Relaxed structures: ZnSe0.6875Te0.3125/In0.625Ga0.375P on In0.625Ga0.375P(110)

Each layer is strained to the substrate's lattice, and an alloy is one quasirandom cell.

Bulk ZnSe0.6875Te0.3125, strained in its (110) plane (11 Se, 5 Te and 16 Zn atoms), relaxed in r2SCAN+rVV10:
32
Lattice="8.0836 0 0 0 11.432 0 0 0 8.2632" pbc="T T T"
Zn 0.008 5.681 1.044
Zn 0.085 0.029 1.124
Zn 3.96 0.092 1.051
Se 2.019 4.275 1.066
Se 6.07 4.283 1.069
Zn 4.042 5.622 1.123
Se 2.028 9.992 1.07
Te 6.058 9.981 1.066
Zn 2.034 8.484 3.016
Se 0.01 1.519 3.054
Se 4.031 1.496 3.092
Zn 2.022 2.894 3.093
Zn 6.062 2.886 3.085
Se 4.016 7.043 3.087
Se 0.023 7.051 3.088
Zn 6.048 8.382 3.1
Zn 8.075 0.132 5.028
Se 2.016 4.263 5.132
Se 6.066 4.276 5.134
Zn 4.024 5.631 5.071
Te 2.019 9.996 5.134
Te 6.048 9.993 5.129
Zn 4.028 0.193 5.189
Zn 0.018 5.688 5.151
Te 0.007 1.491 7.235
Zn 2.101 2.997 7.236
Zn 5.98 2.989 7.249
Se 0.034 7.035 7.241
Te 4.024 7.059 7.238
Zn 6.173 8.49 7.225
Se 4.029 1.509 7.269
Zn 1.929 8.595 7.321

Bulk In0.625Ga0.375P, strained in its (110) plane (In0.625Ga0.375P), relaxed in r2SCAN+rVV10:
{"group": "Pm", "cell": {"a": 8.082, "b": 8.084, "c": 11.432, "beta": 90.0}, "sites": [["Ga", "1a", 0.1208, 0, 0.5039], ["Ga", "1a", 0.6281, 0, 0.5049], ["Ga", "1a", 0.6303, 0, 0.9947], ["Ga", "1b", 0.6289, 0.5, 0.5061], ["Ga", "2c", 0.8702, 0.2457, 0.7457], ["In", "1a", 0.1214, 0, 0.9946], ["In", "1b", 0.12, 0.5, 0.5049], ["In", "1b", 0.1206, 0.5, 0.995], ["In", "1b", 0.6293, 0.5, 0.9954], ["In", "2c", 0.3791, 0.2453, 0.7457], ["In", "2c", 0.3803, 0.2451, 0.2542], ["In", "2c", 0.8707, 0.2451, 0.2553], ["P", "1a", 0.3743, 0, 0.6106], ["P", "1a", 0.3894, 0, 0.1142], ["P", "1a", 0.8619, 0, 0.1192], ["P", "1a", 0.8741, 0, 0.6248], ["P", "1b", 0.3748, 0.5, 0.1248], ["P", "1b", 0.3878, 0.5, 0.6201], ["P", "1b", 0.861, 0.5, 0.6343], ["P", "1b", 0.8753, 0.5, 0.1299], ["P", "2c", 0.1124, 0.2501, 0.8622], ["P", "2c", 0.1243, 0.2363, 0.383], ["P", "2c", 0.6268, 0.2501, 0.3928], ["P", "2c", 0.6371, 0.2367, 0.8725]]}

A superlattice of the two layers (12 Ga, 20 In, 32 P, 22 Se, 10 Te and 32 Zn atoms), relaxed in r2SCAN:
128
Lattice="8.0836 0 0 0 11.432 0 0 0 32.6907" pbc="T T T"
Zn 0.01 5.839 0.917
Zn 4.056 5.817 0.873
Zn 0.094 0.045 0.989
Zn 3.954 0.066 0.982
Se 2.029 9.916 0.995
Te 6.062 9.936 1.024
Se 2.034 4.396 1.11
Se 6.069 4.394 1.124
Se 0.011 1.508 2.983
Se 4.027 1.489 3.035
Se 4.022 7.044 3.005
Zn 2.03 8.465 2.988
Zn 2.023 2.904 3.075
Zn 6.058 2.889 3.077
Se 0.025 7.045 3.082
Zn 6.059 8.364 3.088
Zn 8.07 0.143 4.976
Zn 4.027 5.633 4.992
Zn 4.019 0.198 5.132
Se 2.019 4.265 5.109
Se 6.065 4.277 5.112
Zn 0.019 5.682 5.132
Te 2.012 10.004 5.082
Te 6.043 10.006 5.088
Te 0.006 1.492 7.191
Se 4.026 1.508 7.213
Zn 2.101 2.994 7.204
Zn 5.975 2.98 7.21
Se 0.023 7.047 7.201
Te 4.018 7.054 7.18
Zn 6.157 8.497 7.188
Zn 1.928 8.592 7.269
Zn 3.956 0.086 9.242
Zn 0.083 0.027 9.34
Se 2.011 4.281 9.289
Se 6.06 4.284 9.283
Zn 4.035 5.629 9.347
Zn 8.079 5.679 9.25
Se 2.024 9.992 9.279
Te 6.054 9.98 9.302
Zn 2.02 8.483 11.225
Se 0.007 1.512 11.275
Se 4.02 1.499 11.275
Zn 2.014 2.903 11.319
Zn 6.055 2.878 11.292
Se 0.015 7.051 11.288
Se 4.009 7.052 11.318
Zn 6.047 8.385 11.344
Zn 8.068 0.107 13.241
Zn 4.026 0.151 13.326
Se 6.053 4.283 13.321
Zn 4.021 5.639 13.305
Zn 8.083 5.684 13.34
Se 2.01 4.274 13.355
Te 2.013 9.971 13.354
Te 6.045 9.967 13.403
Se 4.039 1.507 15.38
Te 8.075 1.581 15.385
Se 8.08 7.097 15.39
Zn 2.141 3.055 15.507
Zn 5.931 3.069 15.481
Te 4.042 7.062 15.516
Zn 1.932 8.599 15.585
Zn 6.15 8.601 15.625
P 2.135 4.271 17.483
P 5.945 4.27 17.472
P 2.011 9.913 17.485
P 6.071 9.918 17.512
In 8.082 5.619 17.61
In 4.04 11.386 17.578
Ga 4.041 5.598 17.726
In 0.001 11.382 17.656
In 2.062 2.904 19.617
In 6.025 2.904 19.612
P 4.043 6.979 19.635
In 2.063 8.54 19.607
In 6.024 8.537 19.62
P 4.043 1.319 19.731
P 0.002 1.451 19.663
P 0.002 7.09 19.672
P 2.024 4.496 21.614
P 6.066 4.495 21.613
Ga 0.004 5.798 21.64
Ga 4.044 5.778 21.676
P 2.133 9.959 21.721
P 5.957 9.961 21.723
In 0.004 11.363 21.686
Ga 4.044 11.363 21.672
P 4.046 1.364 23.539
P 0.005 7.247 23.532
In 2.062 2.92 23.586
In 6.032 2.92 23.59
Ga 2.061 8.523 23.611
Ga 6.033 8.522 23.605
P 0.005 1.483 23.66
P 4.047 7.143 23.65
P 6.07 9.864 25.549
P 2.138 4.37 25.647
In 0.006 5.764 25.629
Ga 4.047 5.755 25.624
P 2.026 9.859 25.567
In 0.007 11.379 25.65
In 4.047 11.378 25.649
P 5.956 4.371 25.654
P 0.003 1.433 27.701
In 2.067 2.902 27.719
In 6.028 2.912 27.736
P 4.05 6.973 27.66
In 2.062 8.516 27.715
In 6.032 8.522 27.687
P 4.049 1.306 27.823
P 0.002 7.076 27.802
P 2.027 4.481 29.72
Ga 4.044 5.767 29.703
P 6.068 4.472 29.758
Ga 0.009 5.776 29.761
P 2.124 9.993 29.787
P 5.968 9.99 29.753
In 0.004 11.403 29.772
Ga 4.046 11.389 29.795
Ga 6.05 8.45 31.533
In 2.044 2.865 31.647
P 4.042 7.153 31.637
Ga 2.047 8.492 31.603
P 4.03 1.33 31.719
In 6.051 2.832 31.687
P 0.014 7.189 31.671
P 0.023 1.416 31.824
